Relaxed structures: Fm-3m Li2S(111) on Pm-3m BaSnO3(100)

6 cells of Li2S(111) on 5 of BaSnO3(100), with [10-1] along [010]; the film is strained by +3.0% and −0.9% in the plane and −0.3% along its normal. The learned potential PET-MAD placed the film on the substrate, for up to three pairs of terminations. DFT then relaxed up to 6 Å on each side of the interface, with the rest of the substrate held and the rest of the film rigid, and the same atoms of each slab alone.

The interface (25 Ba, 72 Li, 75 O, 36 S and 25 Sn atoms), relaxed in r2SCAN+rVV10:
233
Lattice="4.1233 0 0 0 20.6164 0 0 0 51.2" pbc="T T F"
O 2.059 2.06 6.547
O 2.059 6.183 6.547
O 2.059 10.307 6.547
O 2.059 14.43 6.547
O 2.059 18.553 6.547
Ba 0.001 -0.001 6.671
Ba 0.001 4.122 6.671
Ba 0.001 8.245 6.671
Ba 0.001 12.369 6.671
Ba 0.001 16.492 6.671
O 2.062 -0.002 8.608
O 0 2.06 8.607
Sn 2.061 2.059 8.586
O 2.062 4.122 8.608
O 0 6.183 8.607
Sn 2.061 6.183 8.586
O 2.062 8.245 8.608
O 0 10.307 8.607
Sn 2.061 10.306 8.586
O 2.062 12.368 8.608
O 0 14.43 8.607
Sn 2.061 14.429 8.586
O 2.062 16.491 8.608
O 0 18.553 8.607
Sn 2.061 18.552 8.586
O 2.061 2.062 10.657
Ba 4.121 4.12 10.686
O 2.061 6.185 10.657
Ba 4.121 8.244 10.686
O 2.061 10.309 10.657
Ba 4.121 12.367 10.686
O 2.061 14.432 10.657
Ba 4.121 16.49 10.686
O 2.061 18.555 10.657
Ba 4.121 20.614 10.686
O 2.062 0 12.72
O 0 2.062 12.72
Sn 2.062 2.062 12.72
O 2.062 4.123 12.72
O 0 6.185 12.72
Sn 2.062 6.185 12.72
O 2.062 8.246 12.72
O 0 10.308 12.72
Sn 2.062 10.308 12.72
O 2.062 12.37 12.72
O 0 14.431 12.72
Sn 2.062 14.431 12.72
O 2.062 16.493 12.72
O 0 18.555 12.72
Sn 2.062 18.555 12.72
Ba 0 0 14.782
O 2.062 2.062 14.782
Ba 0 4.123 14.782
O 2.062 6.185 14.782
Ba 0 8.246 14.782
O 2.062 10.308 14.782
Ba 0 12.37 14.782
O 2.062 14.431 14.782
Ba 0 16.493 14.782
O 2.062 18.555 14.782
O 2.062 0 16.843
O 0 2.062 16.843
Sn 2.062 2.062 16.843
O 2.062 4.123 16.843
O 0 6.185 16.843
Sn 2.062 6.185 16.843
O 2.062 8.246 16.843
O 0 10.308 16.843
Sn 2.062 10.308 16.843
O 2.062 12.37 16.843
O 0 14.431 16.843
Sn 2.062 14.431 16.843
O 2.062 16.493 16.843
O 0 18.555 16.843
Sn 2.062 18.555 16.843
Ba 0 0 18.905
O 2.062 2.062 18.905
Ba 0 4.123 18.905
O 2.062 6.185 18.905
Ba 0 8.246 18.905
O 2.062 10.308 18.905
Ba 0 12.37 18.905
O 2.062 14.431 18.905
Ba 0 16.493 18.905
O 2.062 18.555 18.905
O 0.024 2.048 20.944
O 2.072 4.128 20.935
O 4.116 6.176 20.943
O 2.065 8.243 20.927
O 0.02 10.318 20.932
Sn 2.083 2.075 20.963
Sn 2.057 6.181 20.954
Sn 2.08 10.313 20.953
O 2.074 12.38 20.964
Sn 2.045 14.424 20.993
O 4.106 14.45 20.986
O 2.043 16.491 20.979
Sn 2.045 18.549 20.98
O 4.106 18.544 20.98
O 2.064 20.609 20.974
Ba 0.002 8.242 22.916
Ba 0.007 0.048 22.95
O 2.155 2.124 23.011
Ba 0.029 4.131 23.004
O 2.007 6.199 23.01
O 2.137 10.274 22.987
Ba 0.037 12.35 23.028
Ba 4.071 16.449 22.999
O 1.991 14.446 23.093
O 2.005 18.518 23.079
O 2.069 0.045 24.939
O 0.145 1.93 24.928
O 0.121 10.196 24.901
O 2.171 4.171 25.025
O 2.002 8.242 25.043
O 2.289 12.303 24.979
Sn 2.204 2.135 25.122
Sn 1.961 6.217 25.086
O 4.024 6.243 25.053
Sn 2.17 10.273 25.067
O 4.019 14.576 25.095
Sn 1.975 18.602 25.14
Sn 1.959 14.364 25.229
O 1.906 16.52 25.177
O 4.025 18.582 25.35
Li 0.274 0.245 25.987
Li 0.148 8.386 25.976
Li 4.113 16.36 25.977
Li 3.687 4.632 26.441
Li 3.517 12.26 26.643
Li 3.759 18.584 27.361
S 3.072 2.511 27.617
S 1.511 6.087 27.635
S 3.084 9.864 27.623
S 1.504 13.364 27.654
S 1.635 19.646 27.75
S 3.574 16.527 28.147
Li 1.238 3.735 28.419
Li 3.414 7.357 28.417
Li 1.145 10.891 28.43
Li 3.415 0.414 28.595
Li 3.551 14.339 28.587
Li 1.52 17.331 28.736
Li 1.395 6.175 30.132
Li 3.288 9.684 30.127
Li 3.305 2.726 30.156
Li 1.425 13.143 30.202
Li 1.402 19.829 30.227
Li 3.482 16.501 30.411
S 1.292 3.878 30.947
S 3.43 7.338 30.932
S 3.445 0.446 30.988
S 1.285 10.787 30.951
S 3.455 14.17 31.059
S 1.396 17.643 31.146
Li 1.356 1.59 31.826
Li 3.418 5.026 31.826
Li 1.356 8.462 31.826
Li 3.418 11.898 31.826
Li 1.356 15.334 31.826
Li 3.418 18.77 31.826
Li 3.421 0.462 33.463
Li 1.359 3.898 33.463
Li 3.421 7.334 33.463
Li 1.359 10.77 33.463
Li 3.421 14.206 33.463
Li 1.359 17.642 33.463
S 1.358 1.599 34.275
S 3.42 5.035 34.275
S 1.358 8.471 34.275
S 3.42 11.907 34.275
S 1.358 15.343 34.275
S 3.42 18.779 34.275
Li 3.418 2.735 35.084
Li 1.356 6.171 35.084
Li 3.418 9.608 35.084
Li 1.356 13.044 35.084
Li 3.418 16.48 35.084
Li 1.356 19.916 35.084
Li 1.359 1.607 36.721
Li 3.421 5.043 36.721
Li 1.359 8.479 36.721
Li 3.421 11.915 36.721
Li 1.359 15.351 36.721
Li 3.421 18.787 36.721
S 3.42 2.744 37.533
S 1.358 6.18 37.533
S 3.42 9.616 37.533
S 1.358 13.052 37.533
S 3.42 16.488 37.533
S 1.358 19.924 37.533
Li 3.418 0.445 38.343
Li 1.356 3.881 38.343
Li 3.418 7.317 38.343
Li 1.356 10.753 38.343
Li 3.418 14.189 38.343
Li 1.356 17.625 38.343
Li 3.421 2.752 39.979
Li 1.359 6.188 39.979
Li 3.421 9.624 39.979
Li 1.359 13.06 39.979
Li 3.421 16.497 39.979
Li 1.359 19.933 39.979
S 3.42 0.45 40.773
S 1.358 3.886 40.773
S 3.42 7.322 40.773
S 1.358 10.758 40.773
S 3.42 14.194 40.773
S 1.358 17.63 40.773
Li 1.356 1.585 41.594
Li 3.418 5.021 41.594
Li 1.356 8.457 41.594
Li 3.418 11.893 41.594
Li 1.356 15.329 41.594
Li 3.418 18.766 41.594
Li 3.422 0.457 43.207
Li 1.36 3.893 43.207
Li 3.422 7.329 43.207
Li 1.36 10.765 43.207
Li 3.422 14.201 43.207
Li 1.36 17.637 43.207
S 1.357 1.604 44.046
S 3.419 5.04 44.046
S 1.357 8.476 44.046
S 3.419 11.912 44.046
S 1.357 15.348 44.046
S 3.419 18.785 44.046
Li 3.417 2.742 44.686
Li 1.355 6.178 44.686
Li 3.417 9.614 44.686
Li 1.355 13.05 44.686
Li 3.417 16.486 44.686
Li 1.355 19.922 44.686

The strained slab of Fm-3m Li2S(111) alone (72 Li and 36 S atoms), relaxed in r2SCAN+rVV10:
108
Lattice="4.1233 0 0 0 20.6164 0 0 0 30.72" pbc="T T F"
Li 1.366 1.602 6.575
Li 3.428 5.034 6.577
Li 1.366 8.47 6.573
Li 3.425 11.909 6.581
Li 1.363 15.343 6.58
Li 3.426 18.78 6.576
S 3.426 2.737 7.22
S 1.364 6.172 7.22
S 3.426 9.609 7.216
S 1.363 13.045 7.224
S 3.424 16.482 7.219
S 1.364 19.919 7.218
Li 3.424 0.449 8.057
Li 1.364 3.887 8.058
Li 3.424 7.32 8.058
Li 1.362 10.754 8.058
Li 3.422 14.194 8.062
Li 1.362 17.631 8.056
Li 3.423 2.752 9.675
Li 1.362 6.189 9.673
Li 3.424 9.624 9.669
Li 1.362 13.061 9.672
Li 3.422 16.501 9.672
Li 1.361 19.934 9.672
S 3.422 0.453 10.494
S 1.361 3.889 10.495
S 3.422 7.325 10.494
S 1.36 10.761 10.493
S 3.422 14.199 10.495
S 1.359 17.634 10.494
Li 1.358 1.587 11.287
Li 3.42 5.023 11.287
Li 1.358 8.459 11.287
Li 3.42 11.895 11.287
Li 1.358 15.331 11.287
Li 3.42 18.767 11.287
Li 3.422 0.459 12.924
Li 1.361 3.895 12.924
Li 3.422 7.331 12.924
Li 1.361 10.767 12.924
Li 3.422 14.203 12.924
Li 1.361 17.639 12.924
S 1.36 1.596 13.735
S 3.422 5.032 13.735
S 1.36 8.468 13.735
S 3.422 11.904 13.735
S 1.36 15.34 13.735
S 3.422 18.776 13.735
Li 3.42 2.732 14.545
Li 1.358 6.168 14.545
Li 3.42 9.605 14.545
Li 1.358 13.041 14.545
Li 3.42 16.477 14.545
Li 1.358 19.913 14.545
Li 1.361 1.604 16.182
Li 3.422 5.04 16.182
Li 1.361 8.476 16.182
Li 3.422 11.912 16.182
Li 1.361 15.348 16.182
Li 3.422 18.784 16.182
S 3.422 2.741 16.993
S 1.36 6.177 16.993
S 3.422 9.613 16.993
S 1.36 13.049 16.993
S 3.422 16.485 16.993
S 1.36 19.921 16.993
Li 3.42 0.442 17.803
Li 1.358 3.878 17.803
Li 3.42 7.314 17.803
Li 1.358 10.75 17.803
Li 3.42 14.186 17.803
Li 1.358 17.622 17.803
Li 3.422 2.749 19.44
Li 1.361 6.185 19.44
Li 3.422 9.621 19.44
Li 1.361 13.057 19.44
Li 3.422 16.494 19.44
Li 1.361 19.93 19.44
S 3.422 0.447 20.234
S 1.36 3.883 20.234
S 3.422 7.319 20.234
S 1.36 10.755 20.234
S 3.422 14.191 20.234
S 1.36 17.627 20.234
Li 1.358 1.582 21.055
Li 3.419 5.018 21.055
Li 1.358 8.454 21.055
Li 3.419 11.89 21.055
Li 1.358 15.326 21.055
Li 3.419 18.763 21.055
Li 3.424 0.454 22.668
Li 1.362 3.89 22.668
Li 3.424 7.326 22.668
Li 1.362 10.762 22.668
Li 3.424 14.198 22.668
Li 1.362 17.634 22.668
S 1.359 1.601 23.507
S 3.421 5.037 23.507
S 1.359 8.473 23.507
S 3.421 11.909 23.507
S 1.359 15.345 23.507
S 3.421 18.782 23.507
Li 3.419 2.739 24.147
Li 1.357 6.175 24.147
Li 3.419 9.611 24.147
Li 1.357 13.047 24.147
Li 3.419 16.483 24.147
Li 1.357 19.919 24.147

The interface (25 Ba, 72 Li, 75 O, 36 S and 25 Sn atoms), relaxed in r2SCAN+rVV10:
233
Lattice="4.1233 0 0 0 20.6164 0 0 0 51.84" pbc="T T F"
O 2.064 -0.002 6.708
Sn 2.06 2.06 6.726
O 4.122 2.059 6.708
O 2.064 4.122 6.708
Sn 2.06 6.184 6.726
O 4.122 6.182 6.708
O 2.064 8.245 6.708
Sn 2.06 10.307 6.726
O 4.122 10.306 6.708
O 2.064 12.368 6.708
Sn 2.06 14.43 6.726
O 4.122 14.429 6.708
O 2.064 16.491 6.708
Sn 2.06 18.553 6.726
O 4.122 18.552 6.708
Ba 4.122 4.12 8.699
Ba 4.122 8.243 8.699
Ba 4.122 12.366 8.699
Ba 4.122 16.49 8.699
Ba 4.122 20.613 8.699
O 2.062 2.061 8.753
O 2.062 6.184 8.753
O 2.062 10.307 8.753
O 2.062 14.43 8.753
O 2.062 18.554 8.753
O 2.064 -0.002 10.809
O 0.001 2.061 10.809
Sn 2.062 2.06 10.815
O 2.064 4.122 10.809
O 0.001 6.184 10.809
Sn 2.062 6.183 10.815
O 2.064 8.245 10.809
O 0.001 10.308 10.809
Sn 2.062 10.306 10.815
O 2.064 12.368 10.809
O 0.001 14.431 10.809
Sn 2.062 14.43 10.815
O 2.064 16.491 10.809
O 0.001 18.554 10.809
Sn 2.062 18.553 10.815
Ba 0 0 12.869
O 2.062 2.062 12.869
Ba 0 4.123 12.869
O 2.062 6.185 12.869
Ba 0 8.246 12.869
O 2.062 10.308 12.869
Ba 0 12.37 12.869
O 2.062 14.431 12.869
Ba 0 16.493 12.869
O 2.062 18.555 12.869
O 2.062 0 14.931
O 0 2.062 14.931
Sn 2.062 2.062 14.931
O 2.062 4.123 14.931
O 0 6.185 14.931
Sn 2.062 6.185 14.931
O 2.062 8.246 14.931
O 0 10.308 14.931
Sn 2.062 10.308 14.931
O 2.062 12.37 14.931
O 0 14.431 14.931
Sn 2.062 14.431 14.931
O 2.062 16.493 14.931
O 0 18.555 14.931
Sn 2.062 18.555 14.931
Ba 0 0 16.992
O 2.062 2.062 16.992
Ba 0 4.123 16.992
O 2.062 6.185 16.992
Ba 0 8.246 16.992
O 2.062 10.308 16.992
Ba 0 12.37 16.992
O 2.062 14.431 16.992
Ba 0 16.493 16.992
O 2.062 18.555 16.992
O 2.062 0 19.054
O 0 2.062 19.054
Sn 2.062 2.062 19.054
O 2.062 4.123 19.054
O 0 6.185 19.054
Sn 2.062 6.185 19.054
O 2.062 8.246 19.054
O 0 10.308 19.054
Sn 2.062 10.308 19.054
O 2.062 12.37 19.054
O 0 14.431 19.054
Sn 2.062 14.431 19.054
O 2.062 16.493 19.054
O 0 18.555 19.054
Sn 2.062 18.555 19.054
O 2.062 2.038 21.126
Ba 4.122 4.117 21.094
O 2.059 6.179 21.093
Ba 0.002 8.257 21.08
O 2.069 10.311 21.095
Ba 4.118 12.373 21.093
O 2.043 14.443 21.111
Ba 0.002 16.494 21.118
O 2.086 18.568 21.135
Ba 0.011 20.609 21.128
O 2.053 4.142 23.13
Sn 2.058 6.208 23.143
O 4.119 6.196 23.135
O 2.074 8.255 23.099
O 0.013 10.308 23.14
O 2.043 12.355 23.122
O 0 2.06 23.191
Sn 2.063 2.076 23.206
Sn 2.071 10.308 23.156
Sn 2.031 14.408 23.184
O 4.088 14.429 23.154
O 2.074 16.476 23.197
Sn 2.104 18.541 23.227
O 0.046 18.568 23.194
O 2.086 0.006 23.271
Ba 0.002 4.224 25.085
Ba 0 8.288 25.093
Ba 4.083 12.339 25.128
Ba 0.023 0.003 25.205
O 2.039 2.176 25.246
O 2.044 6.23 25.176
O 2.126 10.267 25.192
O 1.932 14.339 25.221
Ba 0.036 16.385 25.172
O 2.199 18.505 25.267
Li 2.106 2.665 26.981
Li 1.849 6.456 26.962
Li 2.393 10.268 27.032
Li 2.55 18.167 27.025
Li 1.55 14.125 27.116
S 1.14 4.587 28.139
S 2.976 8.159 28.114
S 1.003 11.755 28.117
S 3.305 15.202 28.135
S 0.71 18.521 28.309
S 3.006 1.126 28.384
Li 0.931 0.139 28.487
Li 0.865 9.283 28.945
Li 3.133 12.802 28.938
Li 3.251 5.776 28.971
Li 1.144 16.214 29
Li 0.637 2.613 29.193
Li 2.903 19.413 29.239
Li 2.998 8.177 30.592
Li 1.018 11.639 30.589
Li 3.143 15.056 30.601
Li 1.091 4.776 30.654
Li 2.979 1.28 30.786
Li 0.89 18.423 30.769
S 0.951 2.43 31.519
S 3.102 5.851 31.457
S 0.965 9.302 31.452
S 3.066 12.761 31.467
S 1.033 16.188 31.498
S 2.996 19.613 31.557
Li 0.984 0.134 32.311
Li 3.046 3.57 32.311
Li 0.984 7.006 32.311
Li 3.046 10.442 32.311
Li 0.984 13.878 32.311
Li 3.046 17.314 32.311
Li 0.987 2.442 33.947
Li 3.048 5.878 33.947
Li 0.987 9.314 33.947
Li 3.048 12.75 33.947
Li 0.987 16.186 33.947
Li 3.048 19.622 33.947
S 0.986 0.143 34.759
S 3.047 3.579 34.759
S 0.986 7.015 34.759
S 3.047 10.451 34.759
S 0.986 13.887 34.759
S 3.047 17.323 34.759
Li 3.046 1.28 35.569
Li 0.984 4.715 35.569
Li 3.046 8.152 35.569
Li 0.984 11.588 35.569
Li 3.046 15.024 35.569
Li 0.984 18.46 35.569
Li 0.987 0.151 37.205
Li 3.048 3.587 37.205
Li 0.987 7.023 37.205
Li 3.048 10.459 37.205
Li 0.987 13.895 37.205
Li 3.048 17.331 37.205
S 3.047 1.288 38.017
S 0.986 4.724 38.017
S 3.047 8.16 38.017
S 0.986 11.596 38.017
S 3.047 15.032 38.017
S 0.986 18.468 38.017
Li 0.984 2.425 38.827
Li 3.046 5.861 38.827
Li 0.984 9.297 38.827
Li 3.046 12.733 38.827
Li 0.984 16.169 38.827
Li 3.046 19.605 38.827
Li 3.048 1.296 40.464
Li 0.987 4.732 40.464
Li 3.048 8.168 40.464
Li 0.987 11.604 40.464
Li 3.048 15.041 40.464
Li 0.987 18.477 40.464
S 0.986 2.43 41.258
S 3.048 5.866 41.258
S 0.986 9.302 41.258
S 3.048 12.738 41.258
S 0.986 16.174 41.258
S 3.048 19.61 41.258
Li 0.984 0.129 42.079
Li 3.045 3.565 42.079
Li 0.984 7.001 42.079
Li 3.045 10.438 42.079
Li 0.984 13.873 42.079
Li 3.045 17.31 42.079
Li 0.988 2.437 43.691
Li 3.05 5.873 43.691
Li 0.988 9.309 43.691
Li 3.05 12.745 43.691
Li 0.988 16.181 43.691
Li 3.05 19.618 43.691
S 0.985 0.148 44.531
S 3.046 3.584 44.531
S 0.985 7.02 44.531
S 3.046 10.456 44.531
S 0.985 13.892 44.531
S 3.046 17.328 44.531
Li 3.045 1.286 45.171
Li 0.983 4.722 45.171
Li 3.045 8.158 45.171
Li 0.983 11.594 45.171
Li 3.045 15.03 45.171
Li 0.983 18.466 45.171
